Relaxed structures: amorphous SiO2/HfO2 with an oxide layer of 50% Ba and 50% Eu

Each slab has the added oxide between SiO2 below and HfO2 above. Learned potentials melted, quenched and relaxed it. DFT then relaxed only its middle, for up to 12 steps.

A slab (Ba4Eu4Hf24O106Si24), relaxed in r2SCAN:
162
Lattice="10.5 0 0 0 10.5 0 0 0 30" pbc="T T F"
O 7.549 8.555 5.395
O 10.416 8.448 5.532
O 9.002 6.321 5.577
O 5.518 10.246 5.739
O 6.22 2.295 5.927
Si 8.935 7.883 5.936
O 3.552 1.296 6.037
O 8.865 1.651 6.12
O 2.268 9.375 6.148
O 2.024 6.709 6.189
O 0.997 1.225 6.265
O 0.493 4.634 6.335
Si 5.123 1.172 6.417
O 8.237 4.099 6.386
Si 1.264 8.144 6.436
Si 6.49 9.203 6.474
Si 7.66 2.62 6.639
Si 9.44 5.14 6.605
Si 2.34 0.419 6.671
Si 10.136 1.412 7.09
Si 1.809 5.321 7.055
O 5.609 8.139 7.33
O 3.163 4.462 7.358
O 8.773 8.165 7.545
O 7.305 10.165 7.522
O 9.89 0.076 7.968
O 0.75 8.021 7.985
O 5.156 1.197 8.055
O 10.246 2.674 8.119
O 9.471 5.821 8.082
O 7.465 2.416 8.243
Si 8.641 9.618 8.247
O 2.434 0.303 8.281
O 1.423 5.681 8.608
Si 4.047 4.688 8.75
O 5.323 3.706 8.755
O 4.529 6.225 8.761
Si 0.167 6.698 8.781
Si 5.025 7.752 8.805
Si 6.013 2.256 8.952
O 3.753 8.69 9.222
Si 3.371 10.234 9.451
Si 10.322 3.118 9.636
O 8.624 9.364 9.803
O 1.35 3.057 9.947
O 6.139 7.954 9.903
O 3.379 4.464 10.211
O 10.167 7.207 10.238
O 6.308 1.637 10.394
O 9.163 3.772 10.391
O 3.026 0.241 10.863
Si 9.196 8.383 10.942
Si 2.168 3.888 11.146
Si 6.403 8.158 11.526
O 0.63 1.04 11.608
O 7.981 7.507 11.567
O 6.55 9.786 11.655
Si 6.871 0.889 11.811
O 1.173 4.93 11.808
O 8.515 0.962 11.88
O 2.732 2.626 12.005
O 10.003 9.236 11.996
Si 2.201 1.094 12.101
Eu 9.454 5.386 12.07
Si 9.9 0.343 12.506
O 5.398 7.555 12.543
O 6.05 1.488 13.004
O 2.509 0.316 13.423
O 8.333 4.195 13.437
Ba 5.512 3.962 13.808
O 10.188 0.417 14.046
O 9.376 6.416 14.025
Ba 4.86 9.81 14.251
O 3.115 4.54 14.372
Si 8.594 5.15 14.789
Ba 1.33 6.378 15.03
Hf 1.46 0.235 15.372
O 1.593 2.498 15.355
O 7.112 5.402 15.403
Si 2.802 3.576 15.636
O 1.342 8.791 15.668
O 9.603 4.613 15.915
O 4.159 2.802 16.11
O 6.106 9.38 16.246
O 3.24 0.172 16.395
Ba 8.786 9.048 16.696
O 0.221 0.454 16.845
O 2.357 4.695 16.835
Eu 10.38 2.705 16.997
O 8.108 2.521 17.332
O 3.764 7.538 17.364
Eu 7.032 4.548 17.556
Hf 3.942 1.527 17.796
Hf 5.299 8.818 17.879
Eu 1.83 8.833 18.002
O 2.103 2.238 18.065
O 5.543 2.765 18.336
Hf 3.27 5.75 18.311
O 10.269 8.021 18.397
O 5.186 5.269 18.516
O 6.756 7.637 18.457
O 5.786 0.259 18.617
O 8.605 0.034 18.761
Hf 7.396 1.641 19.009
O 0.018 3.527 19.028
O 3.609 9.811 19.006
O 1.882 6.83 19.151
O 7.429 3.719 19.635
Hf 1.859 2.982 19.899
O 3.275 4.446 19.918
O 3.673 1.85 19.989
O 8.754 5.928 19.984
Hf 5.226 3.765 20.179
Hf 0.002 7.102 20.165
Hf 7.183 7.225 20.35
Hf 4.779 0.115 20.467
O 8.809 1.797 20.528
Hf 9.285 3.9 20.529
Hf 9.66 10.319 20.453
O 8.705 8.543 20.641
O 6.046 1.743 20.837
O 5.888 8.862 20.814
O 0.759 8.974 20.761
O 0.874 1.62 20.892
O 0.56 5.15 20.91
O 6.096 5.47 20.945
O 4.722 0.055 22.506
O 9.973 0.054 22.497
O 4.717 3.559 22.508
O 9.969 3.562 22.498
O 4.718 7.056 22.507
O 9.97 7.054 22.497
O 1.999 0.051 22.697
O 7.247 0.053 22.698
O 1.997 3.55 22.7
O 7.244 3.554 22.703
O 1.997 7.05 22.702
O 7.246 7.053 22.703
Hf 0.887 1.8 22.982
Hf 6.134 1.803 22.991
Hf 0.883 5.301 22.985
Hf 6.132 5.304 22.993
Hf 0.886 8.799 22.982
Hf 6.135 8.804 22.991
Hf 3.469 0.049 24.089
Hf 8.723 0.052 24.083
Hf 3.467 3.549 24.092
Hf 8.722 3.554 24.085
Hf 3.469 7.049 24.092
Hf 8.723 7.052 24.086
O 2.322 1.798 24.513
O 4.765 1.803 24.463
O 7.577 1.802 24.513
O 10.017 1.805 24.451
O 2.321 5.298 24.515
O 4.762 5.304 24.466
O 7.575 5.303 24.516
O 10.015 5.306 24.459
O 2.322 8.802 24.513
O 4.764 8.802 24.463
O 7.576 8.805 24.514
O 10.017 8.802 24.454

A slab (Ba4Eu4Hf24O106Si24), relaxed in r2SCAN:
162
Lattice="10.5 0 0 0 10.5 0 0 0 29" pbc="T T F"
O 5.884 4.93 5.001
O 6.747 2.186 5.087
O 7.482 9.965 5.153
O 4.007 6.961 5.285
O 6.456 7.503 5.299
O 4.28 2.982 5.45
O 2.08 8.963 5.493
O 2.395 1.121 5.569
O 1.597 6.34 5.622
Si 5.82 3.424 5.657
O 1.711 3.65 5.653
Si 5.43 6.338 5.728
Si 7.099 0.85 5.953
Si 2.645 7.499 5.975
O 8.898 7.745 6.011
Si 7.484 8.54 5.965
Si 2.865 2.581 6.09
O 9.919 5.189 6.072
Si 1.023 4.974 6.264
Si 1.762 10.338 6.324
O 0.201 0.15 6.653
O 5.765 0.5 6.853
Si 9.241 6.435 6.902
O 8.332 1.097 6.973
O 6.34 3.605 7.197
O 5.428 6.012 7.344
O 7.07 8.876 7.513
O 7.943 5.783 7.593
O 2.886 7.628 7.579
O 3.097 2.569 7.689
Si 9.657 0.679 7.784
O 2.472 10.2 7.767
O 1.308 4.886 7.866
Si 6.574 5.019 7.98
O 10.321 6.966 8.023
Si 6.027 9.979 8.104
Si 3.154 8.936 8.501
O 10.076 2.051 8.578
O 4.735 9.194 8.631
O 9.524 10.084 8.943
Si 0.429 5.738 8.979
Si 3.081 2.735 9.306
O 6.688 0.111 9.418
O 9.946 4.534 9.488
O 6.454 4.851 9.568
O 4.025 3.991 9.747
Si 10.467 3.009 9.826
O 1.611 2.969 9.936
O 2.443 8.677 9.893
O 3.726 1.415 10.048
O 1.06 6.361 10.309
Si 9.586 9.806 10.52
Si 5.29 4.46 10.615
O 9.201 8.241 10.618
Si 6.777 10.17 10.964
O 9.881 2.576 11.243
O 0.547 10.064 11.18
O 8.348 0.176 11.313
Si 1.937 9.187 11.319
O 6.796 8.635 11.483
Si 3.997 0.923 11.59
O 5.59 0.445 11.725
O 5.844 3.302 11.703
O 5.126 5.534 11.847
Si 8.208 7.784 11.828
Si 1.386 6.318 11.92
O 3.115 10.084 11.923
O 7.997 6.224 11.974
O 2.489 5.261 12.248
O 1.685 7.924 12.298
Eu 8.021 2.513 12.536
O 3.593 1.922 12.739
Si 5.547 4.433 13.006
O 0.139 6.011 12.957
O 8.844 8.411 13.184
Ba 1.503 3.333 13.285
O 7.016 4.433 13.654
Hf 8.829 5.46 13.679
O 9.397 3.56 13.965
O 7.172 1.289 14.09
O 4.52 4.08 14.18
Eu 7.454 9.668 14.369
Ba 0.461 8.033 14.946
O 5.429 9.144 14.857
Ba 4.441 1.083 15.013
O 8.738 6.474 15.303
O 5.481 6.315 15.708
O 2.897 9.312 15.881
O 2.845 6.297 16.003
Hf 4.226 4.766 16.062
Hf 4.435 7.992 16.072
O 2.987 3.086 16.183
O 8.55 10.127 16.18
Ba 8.095 2.504 16.433
Eu 7.396 6.205 17.116
O 5.799 4.207 17.297
O 5.951 8.378 17.497
O 6.309 0.802 17.594
O 8.698 4.592 17.639
O 0.751 7.873 17.643
O 1.209 1.21 17.771
O 0.892 4.535 17.788
Hf 7.647 9.68 17.872
Hf 2.221 2.973 18.046
Hf 1.986 6.271 17.973
O 8.501 7.896 17.983
Eu 2.224 9.677 17.973
O 3.54 7.644 18.16
O 3.45 4.838 18.268
O 3.949 2.441 18.94
O 9.137 2.471 19.039
O 9.143 10.019 19.14
Hf 5.192 4.293 19.223
Hf 9.864 4.4 19.203
O 4.024 9.985 19.189
Hf 5.341 1.03 19.309
Hf 10.023 7.911 19.348
Hf 5.082 8.186 19.338
Hf 10.415 1.062 19.402
O 5.898 6.226 19.53
O 9.15 6.183 19.736
O 1.125 2.819 19.831
O 6.355 2.775 19.836
O 1.247 6.427 19.801
O 1.027 9.705 19.847
O 6.474 9.702 19.79
O 5.168 1.017 21.44
O 10.417 1.019 21.438
O 5.164 4.506 21.442
O 10.413 4.507 21.448
O 5.166 8.007 21.435
O 10.415 8.005 21.438
O 2.441 1.01 21.629
O 7.691 1.013 21.636
O 2.438 4.505 21.642
O 7.689 4.51 21.645
O 2.437 8.003 21.626
O 7.689 8.011 21.633
Hf 1.322 2.757 21.928
Hf 6.573 2.76 21.93
Hf 1.321 6.254 21.927
Hf 6.574 6.259 21.924
Hf 1.326 9.757 21.915
Hf 6.576 9.761 21.923
Hf 3.907 1.006 23.019
Hf 9.161 1.01 23.023
Hf 3.909 4.504 23.025
Hf 9.157 4.509 23.031
Hf 3.906 8.004 23.015
Hf 9.157 8.01 23.02
O 5.197 2.758 23.399
O 10.449 2.756 23.402
O 5.197 6.258 23.391
O 10.448 6.261 23.399
O 2.759 9.754 23.44
O 5.197 9.758 23.387
O 10.449 9.761 23.382
O 2.758 2.752 23.454
O 8.01 2.759 23.459
O 2.759 6.259 23.451
O 8.008 6.264 23.453
O 8.01 9.76 23.451

A slab (Ba4Eu4Hf24O106Si24), relaxed in r2SCAN:
162
Lattice="10.5 0 0 0 10.5 0 0 0 30" pbc="T T F"
O 0.84 8.941 5.382
O 9.098 7.178 5.624
O 3.725 9.862 5.645
O 5.346 7.885 5.701
O 6.382 10.398 5.836
O 1.665 0.791 5.949
O 8.989 4.465 5.887
O 8.192 1.866 6.042
O 2.261 3.598 6.113
O 4.191 5.452 6.077
O 6.791 5.821 6.102
Si 2.143 9.735 6.086
Si 9.937 8.491 6.161
Si 5.168 9.394 6.269
O 8.937 9.77 6.251
Si 8.383 5.905 6.371
Si 7.77 0.373 6.55
Si 5.375 6.476 6.5
Si 1.586 2.216 6.711
Si 9.028 3.075 6.738
O 0.037 2.566 6.917
Si 2.922 4.879 6.905
O 1.899 6.135 7.144
O 2.336 8.826 7.447
O 10.449 7.977 7.616
Si 1.474 7.513 7.924
O 5.347 9.317 7.897
O 8.534 5.994 7.996
O 7.542 0.557 8.145
O 2.355 1.893 8.097
O 5.153 6.781 8.097
O 8.458 3.424 8.236
O 3.437 4.273 8.336
Si 5.214 8.133 9.012
Si 8.52 4.809 9.107
Si 2.932 2.97 9.151
O 1.732 7.24 9.498
Si 7.81 0.598 9.717
O 3.862 8.552 9.782
O 9.331 0.069 9.917
O 9.893 4.968 10.01
O 4.081 2.288 10.07
O 1.79 3.537 10.141
O 6.32 7.81 10.146
O 7.324 4.891 10.23
O 1.28 9.658 10.168
Si 2.35 8.47 10.367
O 7.627 1.993 10.516
O 6.663 10.241 10.498
Si 0.118 10.499 10.899
O 0.765 1.422 11.217
Si 6.464 8.885 11.362
Si 4.039 1.81 11.633
Si 1.364 2.852 11.552
Si 10.33 5.244 11.6
O 3.531 0.302 11.758
Si 7.439 5.011 11.881
O 2.653 8.354 11.956
Si 7.147 2.038 12.082
O 1.031 6.142 12.075
O 8.882 5.727 12.228
O 5.513 1.966 12.262
O 2.842 2.746 12.336
O 0.236 3.743 12.251
O 7.786 8.701 12.273
O 5.17 8.866 12.306
O 10.108 9.921 12.315
Ba 3.606 5.859 12.488
O 7.542 3.516 12.555
O 6.349 5.888 12.652
Si 3.677 9.462 12.672
O 7.882 0.821 12.913
Si 8.678 9.877 13.078
O 3.36 9.586 14.189
Eu 7.799 7.063 14.269
O 8.862 9.203 14.5
O 3.025 6.393 14.822
O 9.312 5.471 15.065
O 6.237 8.432 15.095
Eu 1.013 5.589 15.34
Eu 4.209 8.162 15.76
O 7.183 3.93 16.434
O 1.791 3.945 16.498
O 8.12 7.215 16.538
O 9.102 0.725 16.596
Eu 7.714 9.406 16.567
O 6.373 0.752 16.972
Ba 4.508 4.265 17.029
Hf 8.593 5.338 16.967
Hf 7.9 2.179 17.155
O 5.022 6.773 17.302
O 3.732 9.783 17.302
Ba 0.947 0.049 17.473
O 0.137 5.994 17.483
O 9.553 3.434 17.61
Hf 0.889 3.962 18.251
Hf 5.101 0.021 18.383
O 7.514 5.735 18.76
O 6.505 8.962 18.829
O 1.632 2.18 18.9
O 4.66 1.944 18.978
O 7.455 2.172 19.049
O 2.18 5.364 19.049
O 1.547 8.535 18.993
Hf 5.726 6.858 19.096
O 4.95 5.066 19.414
Hf 0.608 6.821 19.427
O 9.21 10.024 19.35
O 10.088 4.874 19.877
O 9.373 7.408 20.231
O 4.059 10.39 20.175
O 4.131 7.38 20.275
Hf 7.947 9.075 20.396
Ba 9.696 1.832 20.494
Hf 2.948 1.889 20.483
Hf 6.105 2.282 20.478
Hf 3.392 5.178 20.648
Hf 8.347 5.58 20.559
Hf 2.789 8.882 20.565
O 6.927 0.343 21.038
O 4.39 3.295 21.033
O 6.962 7.17 20.988
O 1.718 0.271 21.079
O 1.911 3.634 21.09
O 7.211 3.833 21.089
O 1.713 7.078 21.119
O 3.034 1.96 22.705
O 8.283 1.971 22.697
O 3.036 5.466 22.704
O 8.286 5.457 22.697
O 3.032 8.962 22.705
O 8.281 8.959 22.696
O 0.509 1.964 22.891
O 5.756 1.964 22.892
O 0.512 5.465 22.896
O 5.759 5.463 22.89
O 0.506 8.964 22.891
O 5.755 8.964 22.892
Hf 1.626 0.213 23.187
Hf 6.872 0.214 23.18
Hf 1.629 3.713 23.188
Hf 6.88 3.713 23.182
Hf 1.628 7.215 23.189
Hf 6.875 7.214 23.179
Hf 4.294 1.962 24.287
Hf 9.541 1.963 24.281
Hf 4.296 5.462 24.285
Hf 9.541 5.461 24.283
Hf 4.291 8.962 24.288
Hf 9.539 8.962 24.28
O 8.249 0.215 24.645
O 8.25 7.21 24.649
O 0.189 0.213 24.709
O 3 0.212 24.659
O 5.442 0.213 24.712
O 0.194 3.711 24.711
O 3.005 3.715 24.657
O 5.447 3.712 24.71
O 8.252 3.715 24.658
O 0.191 7.215 24.712
O 3.002 7.215 24.661
O 5.445 7.212 24.709

A slab (Ba4Eu4Hf24O106Si24), relaxed in r2SCAN:
162
Lattice="10.5 0 0 0 10.5 0 0 0 30" pbc="T T F"
O 9.739 0.756 5.399
O 1.187 9.284 5.529
O 9.006 8.667 5.727
O 8.738 3.546 5.826
O 8.251 6.157 5.81
Si 10.173 9.781 5.985
O 3.973 8.956 6.128
O 6.047 0.08 6.244
O 2.245 6.961 6.186
Si 9.345 2.083 6.309
O 5.645 2.652 6.335
O 3.972 4.904 6.335
O 6.487 8.022 6.397
Si 2.411 8.58 6.4
Si 8.047 7.609 6.524
Si 8.325 4.835 6.747
Si 5.438 9.182 6.803
O 3.032 2.526 6.853
Si 6.451 1.424 7.047
O 0.265 2.458 6.976
Si 4.377 3.445 6.967
Si 2.793 5.747 7.114
O 8.058 1.578 7.17
Si 1.647 2.975 7.608
O 1.712 4.614 7.586
O 6.914 4.845 7.594
O 10.213 9.863 7.606
O 9.506 5.06 7.86
O 2.159 9.079 7.936
O 8.411 7.379 8.133
O 3.34 6.514 8.426
O 5.422 9.258 8.446
O 4.755 3.789 8.527
O 0.404 7.352 8.529
Si 0.667 8.96 8.55
O 5.941 1.275 8.58
Si 9.608 6.411 8.758
O 1.731 2.239 9.037
Si 6.05 4.673 8.975
Si 6.238 10.341 9.34
O 5.619 6.165 9.434
O 7.835 10.11 9.396
Si 4.109 6.565 9.836
O 0.069 9.425 9.992
O 6.706 4.058 10.309
O 9.627 5.957 10.326
Si 9.106 10.109 10.431
Ba 3.346 2.184 10.715
O 4.128 7.945 10.674
O 9.478 1.156 10.758
O 3.402 5.467 10.845
O 5.507 10.295 10.785
O 2.79 10.168 11.03
Si 4.164 9.452 11.295
O 9.971 3.553 11.7
O 8.664 9.269 11.709
Si 9.59 5.154 11.783
Si 6.648 4.477 11.921
Si 9.79 1.996 12.106
O 8.05 5.219 12.287
O 5.497 5.588 12.296
Ba 1.06 8.241 12.256
Si 3.884 5.443 12.442
O 6.378 3.157 12.737
O 0.081 5.861 12.832
O 0.644 1.438 12.869
O 4.428 9.456 12.926
O 3.54 3.908 12.986
O 8.637 1.629 13.197
O 3.065 6.476 13.319
Eu 7.868 10.068 13.601
O 3.869 1.453 13.858
O 2.046 10.091 14.009
O 10.008 9.765 14.145
Si 3.663 10.337 14.083
Si 0.64 0.447 14.204
Si 3.747 3.023 14.38
Eu 7.323 2.828 14.709
Eu 1.424 5.43 14.694
O 6.671 0.678 15.044
O 2.432 3.337 15.246
O 5.07 3.33 15.249
O 4.236 9.818 15.481
O 0.494 1.165 15.615
O 7.915 4.552 15.936
O 1.654 7.218 15.861
O 0.355 4.259 16.231
O 5.11 6.217 16.301
Hf 5.234 1.106 16.521
Eu 3.688 7.8 16.5
Ba 10.125 9.049 16.939
O 3.243 1.449 17.023
Hf 1.357 2.453 16.991
O 6.49 2.518 17.136
Hf 5.858 4.57 17.059
Hf 9.298 4.551 17.436
O 5.26 0.142 18.122
O 9.846 2.834 18.067
O 1.2 0.381 18.31
O 4.421 4.31 18.335
O 7.955 9.121 18.279
O 7.395 4.949 18.411
O 3.552 8.734 18.557
Hf 3.291 0.316 18.832
O 1.906 3.001 18.814
O 10.474 5.414 18.929
O 0.24 8.416 19.28
Ba 7.058 1.557 19.845
O 4.138 1.733 19.909
Hf 3.687 3.598 20.031
O 5.857 6.99 19.998
Hf 7.411 8.578 20.046
Hf 0.22 3.403 20.058
Hf 0.329 10.318 20.104
O 10.049 1.596 20.236
Hf 7.238 5.449 20.307
Hf 0.366 6.828 20.339
Hf 4.078 7.952 20.319
O 2.341 6.968 20.424
O 8.607 6.951 20.364
O 8.937 4.295 20.749
O 5.562 9.49 20.698
O 2.236 10.014 20.663
O 1.92 4.328 20.826
O 5.566 4.323 20.759
O 8.915 9.767 20.789
O 0.269 3.04 22.367
O 3.794 3.041 22.37
O 7.282 3.038 22.373
O 0.284 8.291 22.366
O 3.803 8.293 22.363
O 7.293 8.29 22.368
O 0.284 0.319 22.559
O 3.789 0.32 22.557
O 7.287 0.32 22.565
O 0.286 5.566 22.566
O 3.791 5.568 22.566
O 7.287 5.569 22.572
Hf 2.038 9.71 22.843
Hf 5.54 9.705 22.847
Hf 9.035 9.705 22.849
Hf 2.036 4.46 22.85
Hf 5.539 4.455 22.859
Hf 9.033 4.454 22.856
Hf 0.281 1.792 23.951
Hf 3.786 1.791 23.951
Hf 7.284 1.792 23.958
Hf 0.29 7.044 23.952
Hf 3.794 7.046 23.951
Hf 7.292 7.045 23.958
O 2.028 3.09 24.317
O 5.533 3.088 24.336
O 9.027 3.089 24.334
O 2.045 8.344 24.315
O 5.544 8.342 24.326
O 9.04 8.341 24.328
O 5.531 0.645 24.374
O 9.036 0.646 24.376
O 2.034 0.651 24.369
O 2.04 5.904 24.375
O 5.539 5.9 24.383
O 9.043 5.898 24.38

A slab (Ba4Eu4Hf24O106Si24), relaxed in r2SCAN:
162
Lattice="10.5 0 0 0 10.5 0 0 0 29" pbc="T T F"
O 8.508 2.124 5.089
O 2.84 7.321 5.139
O 8 7.351 5.1
O 0.157 7.94 5.056
O 0.565 1.267 5.243
O 5.884 2.443 5.328
O 5.411 6.386 5.304
O 2.162 9.77 5.253
O 3.276 1.653 5.46
O 7.429 4.682 5.457
O 9.048 9.944 5.455
Si 1.643 8.293 5.636
Si 9.534 1 5.722
Si 9.2 8.319 5.706
Si 7.337 3.072 5.762
Si 6.974 6.236 5.775
Si 1.981 0.748 5.868
Si 3.934 6.487 5.998
O 3.195 5.057 6.223
Si 4.66 1.943 6.278
O 4.979 0.571 7.094
O 1.437 8.235 7.233
O 9.583 1.3 7.325
O 9.196 7.953 7.309
O 7.467 2.858 7.37
O 4.41 3.12 7.367
O 7.012 6.582 7.377
O 4.149 7.168 7.44
O 1.915 0.639 7.514
Si 3.121 4.091 7.511
O 1.792 3.168 7.643
O 7.395 0.229 7.94
Si 8.22 1.629 8.128
Si 5.835 0.018 8.347
Si 8.152 7.243 8.337
Si 1.863 1.843 8.606
Si 1.507 7.88 8.797
O 5.3 9.066 8.789
O 3.243 4.887 8.896
O 0.966 6.344 8.948
Si 4.451 7.682 8.918
O 8.873 6.021 9.113
O 5.684 1.193 9.455
O 2.976 8.047 9.478
O 7.619 8.231 9.485
O 3.154 1.856 9.607
O 8.581 2.196 9.591
O 0.643 1.818 9.664
O 0.591 8.83 9.75
O 5.084 6.449 9.803
Si 10.264 5.813 9.902
Si 4.181 5.077 10.193
Si 4.614 2.065 10.276
Si 9.944 2.663 10.343
O 5.04 3.644 10.331
O 10.333 4.244 10.257
Si 7.608 8.62 11.067
O 10.36 6.788 11.233
Si 0.092 8.472 11.262
O 6.622 9.909 11.299
O 9.121 9.184 11.406
O 3.529 5.311 11.605
O 4.721 1.332 11.758
O 9.702 2.326 11.896
O 7.329 7.469 12.117
Si 6.057 0.537 12.307
O 7.139 1.713 12.585
O 0.916 8.789 12.579
Ba 5.836 5.62 12.973
Si 8.595 2.275 13.103
O 4.35 7.883 13.302
Ba 2.163 6.521 13.371
O 8.41 3.746 13.746
O 5.671 10.299 13.737
O 9.166 1.139 14.112
Ba 8.935 8.353 14.053
Si 5.08 8.777 14.363
Ba 2.06 0.454 14.768
O 4.119 5.038 14.811
O 0.149 6.334 15.117
O 6.311 8.02 15.113
O 4.12 9.433 15.531
Eu 9.31 4.692 15.552
O 0.034 9.811 15.807
Eu 5.721 0.701 16.122
Hf 9.205 0.776 16.053
O 0.046 2.64 16.106
O 7.744 9.913 16.108
O 8.369 6.629 16.32
O 3.715 1.774 16.444
O 7.567 2.137 16.415
Hf 3.858 5.342 16.616
O 2.528 6.788 16.653
Eu 0.336 7.771 16.992
Hf 7.19 7.957 17.081
O 5.4 6.631 17.352
Eu 3.824 8.304 17.718
O 2.207 4.137 17.778
O 5.736 9.535 17.803
O 5.084 4.147 17.866
O 9.043 4.089 17.926
O 1.885 9.3 17.857
Hf 0.382 2.886 18.024
O 8.908 8.677 18.062
O 9.43 1.321 18.217
O 5.679 1.704 18.217
Hf 3.725 2.509 18.288
Hf 7.538 2.538 18.38
O 1.718 1.589 18.557
O 0.273 6.314 18.948
O 7.347 6.44 19.051
Hf 5.551 5.442 19.309
O 3.69 6.377 19.253
Hf 5.628 0.066 19.548
Hf 2.052 5.28 19.521
Hf 9.009 5.42 19.46
Hf 8.899 10.078 19.459
Hf 2.108 10.344 19.505
O 3.825 1.067 19.672
O 7.458 1.08 19.72
O 0.291 3.912 19.909
O 7.212 3.996 19.859
O 3.796 9.149 19.914
O 3.623 3.901 19.992
O 7.179 9.148 20.04
O 0.263 9.511 20.014
O 2 5.135 21.59
O 5.497 5.142 21.588
O 8.998 5.136 21.585
O 2.001 10.384 21.589
O 5.498 10.391 21.586
O 8.995 10.387 21.586
O 1.998 2.606 21.782
O 5.497 2.614 21.78
O 8.999 2.609 21.782
O 1.998 7.856 21.783
O 5.498 7.864 21.787
O 8.998 7.859 21.777
Hf 0.249 3.723 22.071
Hf 3.747 3.727 22.071
Hf 7.248 3.728 22.069
Hf 0.248 8.973 22.069
Hf 3.746 8.976 22.073
Hf 7.248 8.978 22.069
Hf 1.997 1.137 23.173
Hf 5.497 1.141 23.17
Hf 8.996 1.138 23.171
Hf 1.997 6.387 23.175
Hf 5.497 6.39 23.174
Hf 8.997 6.389 23.169
O 0.247 5.093 23.543
O 3.749 5.095 23.546
O 7.248 5.095 23.543
O 0.246 10.343 23.54
O 3.749 10.345 23.547
O 7.248 10.345 23.544
O 0.247 2.284 23.601
O 3.747 2.286 23.597
O 7.246 2.288 23.595
O 0.245 7.535 23.598
O 3.745 7.536 23.601
O 7.251 7.538 23.596

A slab (Ba4Eu4Hf24O106Si24), relaxed in r2SCAN:
162
Lattice="10.5 0 0 0 10.5 0 0 0 30" pbc="T T F"
O 2.934 7.616 5.405
O 2.021 5.082 5.558
O 2.283 10.496 5.773
O 10.009 3.853 5.924
O 4.697 5.555 5.963
Si 3.159 6.142 6.089
O 1.854 2.555 6.178
O 7.084 4.106 6.179
Si 2.674 8.983 6.287
Si 1.091 3.98 6.357
O 6.705 0.15 6.537
O 4.266 1.364 6.744
O 9.384 10.019 6.733
Si 2.622 1.268 6.757
Si 8.585 3.684 6.77
Si 6.032 5.204 6.853
O 4.204 9.258 6.864
Si 5.177 0.056 7.144
O 8.49 2.088 7.114
O 6.965 6.523 7.106
O 1.292 8.655 7.118
Si 8.154 0.487 7.265
O 9.471 7.399 7.337
Si 10.236 8.835 7.529
O 2.877 6.383 7.676
O 1.141 4.42 7.923
O 8.774 4.814 7.95
Si 8.352 6.4 7.969
O 2.164 1.002 8.316
O 5.543 4.683 8.326
Si 2.068 5.465 8.739
O 5.476 10.496 8.706
O 8.065 0.122 8.843
O 10.206 9.215 9.11
O 8.016 6.797 9.48
O 10.039 1.533 9.58
O 3.237 4.755 9.606
Si 9.426 0.017 9.694
Si 4.827 5.005 9.735
O 1.089 6.242 9.775
Si 2.381 1.158 9.96
O 5.212 6.554 10.026
Si 5.187 0.103 10.294
O 3.945 1.146 10.348
O 1.701 2.569 10.435
O 10.085 4.184 10.492
Si 0.09 2.659 10.63
O 4.823 9.094 10.758
O 1.697 0.018 10.937
O 5.288 4.06 10.971
Si 0.301 5.592 11.053
Si 7.996 6.592 11.062
Si 5.306 7.638 11.222
O 9.142 10.218 11.23
O 6.306 0.592 11.363
O 9.565 6.633 11.518
O 7.511 5.183 11.678
O 6.921 7.684 11.676
O 10.083 2.108 12.106
Si 6.355 4.152 12.219
O 1.121 5.175 12.33
O 4.263 7.09 12.323
O 7.223 2.771 12.358
Si 9.587 0.608 12.505
Si 1.867 10.455 12.609
Si 6.743 1.267 12.799
O 2.634 9.079 13.047
O 2.527 1.252 13.216
O 0.282 10.269 13.2
O 8.196 0.564 13.361
Ba 3.04 4.106 13.612
O 5.715 4.526 13.615
Si 3.568 7.847 13.607
Ba 9.433 4.726 13.848
O 5.741 1.256 14.01
O 2.683 6.737 14.393
Eu 8.669 8.639 14.526
O 4.746 8.347 14.554
O 10.142 7.058 14.798
Ba 3.761 0.218 15.343
O 1.136 4.737 15.597
Hf 1.287 6.846 15.82
O 9.06 3.455 15.889
O 7.458 7.642 15.938
O 0.846 1.52 16.017
Ba 6.381 3.03 16.062
O 1.841 8.821 16.173
O 9.48 9.488 16.239
Eu 5.411 7.082 16.411
O 4.277 5.039 16.586
Hf 0.328 3.274 16.684
Hf 0.617 10.288 17.018
O 4.825 9.094 17.152
O 7.536 0.445 17.487
O 4.808 1.477 17.599
O 1.838 6.529 17.826
Eu 8.537 8.249 17.96
O 2.298 0.36 18.079
O 2.001 3.347 18.214
Hf 3.274 5.069 18.269
O 6.988 6.248 18.293
O 9.692 6.321 18.262
Hf 5.863 10.311 18.339
O 7.333 3.256 18.403
Eu 2.95 8.671 18.442
O 9.86 3.417 18.504
O 0.574 8.727 18.495
O 10.026 0.472 18.688
O 4.33 6.804 18.75
Hf 8.335 1.634 18.939
Hf 3.396 1.816 18.98
Hf 8.312 4.895 18.967
O 6.617 8.588 19.245
O 4.39 3.843 19.392
O 4.324 10.228 19.698
Hf 0.461 6.872 19.786
O 6.903 0.715 20.031
Hf 5.918 6.825 19.989
Hf 0.569 3.506 20.142
O 1.807 5.235 20.194
O 9.531 8.356 20.265
Hf 0.221 9.91 20.297
O 1.717 1.867 20.408
O 1.954 8.561 20.494
O 6.974 4.955 20.553
O 9.639 5.208 20.57
O 9.314 2.086 20.69
O 4.253 1.882 20.843
Hf 5.254 3.798 21.304
O 4.513 5.838 21.398
Hf 5.365 0.258 21.46
O 6.933 7.174 21.759
O 4.87 8.575 22.012
O 1.343 10.384 22.011
O 6.345 2.327 22.075
O 0.978 3.74 22.136
O 9.354 10.359 22.134
O 1.197 6.999 22.151
Hf 2.555 1.747 22.273
Hf 8.16 1.605 22.425
O 3.603 3.566 22.425
Hf 2.497 5.36 22.45
Hf 8.194 5.427 22.39
O 9.24 7.217 22.388
Hf 2.786 8.784 22.459
O 8.849 3.523 22.629
O 3.781 0.208 22.697
O 6.853 0.02 22.793
Hf 7.856 8.727 22.796
O 6.284 4.94 23.17
Hf 5.411 6.804 23.249
O 3.416 6.951 23.511
Hf 0.162 10.457 23.723
Hf 10.486 3.572 23.83
Hf 0.1 7.11 23.849
O 1.374 1.789 23.936
O 9.37 1.607 24.117
O 1.455 8.835 24.089
O 1.366 5.215 24.159
O 9.39 5.398 24.17
O 6.686 7.93 24.201
O 9.428 8.867 24.274
